Relaxed structures: Cr4SnSe8

One point defect at a time was put into Cr4SnSe8: Cr vacancy; Sn-on-Cr antisite; Sn-on-Se antisite (3-fold site). The perfect cell has 26 atoms. Its lattice was held, and the atoms relaxed.

Cr4SnSe8 (F-43m), spin-polarized, relaxed in PBEsol:
{"group": "F-43m", "cell": {"a": 10.518}, "sites": [["Cr", "16e", 0.1166, 0.1166, 0.3834], ["Se", "16e", 0.1166, 0.1166, 0.6166], ["Se", "16e", 0.1422, 0.1422, 0.1422], ["Sn", "4a", 0, 0, 0]]}

Cr4SnSe8 (F-43m), spin-polarized, relaxed in r2SCAN:
{"group": "F-43m", "cell": {"a": 10.674}, "sites": [["Cr", "16e", 0.1164, 0.1164, 0.6164], ["Se", "16e", 0.1156, 0.1156, 0.3844], ["Se", "16e", 0.1391, 0.1391, 0.8609], ["Sn", "4a", 0, 0, 0]]}

A neutral Cr vacancy in Cr4SnSe8 (F-43m), 26-atom cell, spin-polarized, relaxed in PBEsol:
25
Lattice="5.259 0 5.259 5.259 0 -5.259 0 10.5181 0" pbc="T T T"
Cr 4.048 4.068 -4.049
Se 4.122 6.389 -3.778
Se 3.751 1.513 -3.715
Se 1.544 1.513 -1.508
Se 3.763 3.698 -1.496
Se 6.824 6.776 -1.502
Se 3.999 9.234 -1.26
Cr 6.454 9.299 -1.294
Cr 4.082 1.157 -1.177
Se 6.518 1.245 -1.244
Cr 1.21 4.068 -1.211
Se 1.481 6.389 -1.137
Sn 5.156 5.424 -0.103
Cr 6.467 1.294 1.208
Se 1.244 4.012 1.244
Cr 1.209 6.466 1.209
Cr 3.965 9.299 1.195
Se 6.434 9.342 1.174
Se 4.015 1.245 1.259
Se 6.696 3.879 1.437
Se 1.406 9.047 1.406
Se 3.757 6.776 1.565
Se 3.722 9.006 3.722
Se 4.133 3.794 4.133
Sn 5.148 0.06 5.148

A neutral Cr vacancy in Cr4SnSe8 (F-43m), 26-atom cell, spin-polarized, relaxed in r2SCAN:
25
Lattice="5.337 0 5.337 5.337 0 -5.337 0 10.674 0" pbc="T T T"
Se 4.183 6.519 -3.955
Se 3.817 3.84 -1.52
Se 6.88 6.803 -1.494
Cr 6.605 9.401 -1.253
Cr 4.096 1.228 -1.241
Se 6.569 1.224 -1.243
Se 1.383 6.519 -1.154
Se 4.115 9.425 -1.222
Sn 5.248 5.466 -0.089
Se 4.094 1.224 1.232
Cr 6.566 1.267 1.229
Se 1.222 4.098 1.222
Cr 9.414 4.13 1.211
Cr 1.241 6.581 1.241
Se 6.569 9.452 1.232
Cr 4.084 9.401 1.268
Se 6.759 3.93 1.422
Se 9.174 1.515 1.485
Se 3.843 6.803 1.543
Se 1.454 9.207 1.454
Se 6.822 1.515 3.837
Se 3.876 9.132 3.876
Cr 6.548 4.13 4.077
Se 4.154 4.014 4.154
Sn 5.278 0.02 5.278

A neutral Sn-on-Cr antisite in Cr4SnSe8 (F-43m), 26-atom cell, spin-polarized, relaxed in PBEsol:
26
Lattice="5.259 0 5.259 5.259 0 -5.259 0 10.5181 0" pbc="T T T"
Cr 4.065 3.977 -3.978
Se 4.046 6.448 -3.82
Se 3.753 1.479 -3.735
Se 1.524 1.479 -1.506
Se 3.788 3.724 -1.471
Se 6.594 6.823 -1.542
Se 3.99 9.311 -1.269
Cr 6.439 9.342 -1.271
Cr 4.035 1.226 -1.224
Se 6.478 1.268 -1.232
Cr 1.281 3.977 -1.194
Se 1.439 6.448 -1.213
Sn 5.268 5.236 0.009
Se 4.027 1.268 1.219
Cr 6.481 1.254 1.222
Cr 1.243 6.47 1.243
Cr 3.988 9.342 1.18
Se 6.444 9.317 1.185
Se 1.261 4.016 1.261
Se 3.717 6.823 1.335
Se 6.783 3.764 1.524
Se 1.46 9.028 1.46
Se 3.683 9.207 3.683
Se 4.079 3.785 4.079
Sn 4.076 6.427 4.076
Sn 5.24 0.036 5.24

A neutral Sn-on-Cr antisite in Cr4SnSe8 (F-43m), 26-atom cell, spin-polarized, relaxed in r2SCAN:
26
Lattice="5.337 0 5.337 5.337 0 -5.337 0 10.674 0" pbc="T T T"
Cr 4.108 4.048 -4.055
Se 4.102 6.559 -3.917
Se 3.832 1.491 -3.829
Se 1.508 1.491 -1.505
Se 3.841 3.807 -1.496
Se 6.722 6.877 -1.532
Cr 4.085 1.253 -1.252
Se 4.079 9.457 -1.258
Cr 6.553 9.466 -1.272
Se 6.56 1.262 -1.241
Cr 1.282 4.048 -1.229
Se 1.42 6.559 -1.235
Sn 5.33 5.306 -0.007
Se 4.096 1.262 1.223
Cr 6.575 1.263 1.238
Cr 4.065 9.466 1.216
Se 6.546 9.456 1.209
Se 1.255 4.092 1.255
Cr 1.26 6.576 1.26
Se 3.805 6.877 1.385
Se 6.848 3.841 1.511
Se 1.472 9.188 1.472
Se 3.801 9.315 3.801
Se 4.117 3.901 4.117
Sn 4.144 6.525 4.144
Sn 5.335 0.039 5.335

A neutral Sn-on-Se antisite (3-fold site) in Cr4SnSe8 (F-43m), 26-atom cell, spin-polarized, relaxed in PBEsol:
26
Lattice="5.259 0 5.259 5.259 0 -5.259 0 10.5181 0" pbc="T T T"
Cr 4.088 4.078 -4.048
Se 3.782 1.549 -3.774
Se 1.485 1.549 -1.477
Se 3.779 3.805 -1.48
Se 6.711 6.733 -1.55
Se 4.006 9.328 -1.253
Cr 6.46 9.289 -1.268
Cr 4.009 1.265 -1.25
Se 6.462 1.252 -1.243
Cr 1.211 4.078 -1.171
Sn 5.303 5.25 0.044
Se 4.016 1.252 1.203
Cr 6.489 1.285 1.23
Cr 1.166 6.421 1.166
Se 9.264 6.498 1.192
Cr 3.991 9.289 1.201
Se 6.45 9.338 1.191
Se 3.709 6.733 1.452
Se 1.467 8.956 1.467
Sn 1.569 3.659 1.569
Se 6.83 3.791 1.571
Se 3.731 9.033 3.731
Se 4.031 4.044 4.031
Cr 3.99 6.511 3.99
Se 6.452 6.498 4.005
Sn 5.246 10.509 5.246

A neutral Sn-on-Se antisite (3-fold site) in Cr4SnSe8 (F-43m), 26-atom cell, spin-polarized, relaxed in r2SCAN:
26
Lattice="5.337 0 5.337 5.337 0 -5.337 0 10.674 0" pbc="T T T"
Se 4.194 6.502 -4.034
Se 3.816 3.806 -1.521
Se 6.893 6.858 -1.46
Cr 4.06 1.228 -1.277
Se 6.543 1.264 -1.281
Cr 6.59 9.451 -1.255
Se 4.107 9.428 -1.23
Se 1.303 6.502 -1.143
Sn 5.259 5.414 -0.078
Se 4.056 1.264 1.206
Cr 6.541 1.276 1.204
Se 6.564 9.474 1.227
Cr 9.243 4.047 1.27
Cr 1.321 6.74 1.321
Cr 4.082 9.451 1.253
Sn 1.411 3.848 1.411
Se 6.694 3.853 1.357
Se 9.138 1.491 1.484
Se 1.499 9.292 1.499
Se 3.877 6.858 1.556
Se 6.821 1.491 3.801
Cr 6.607 4.047 3.906
Se 3.855 9.166 3.855
Se 4.142 4.081 4.142
Cr 4.157 6.569 4.157
Sn 5.313 0.025 5.313
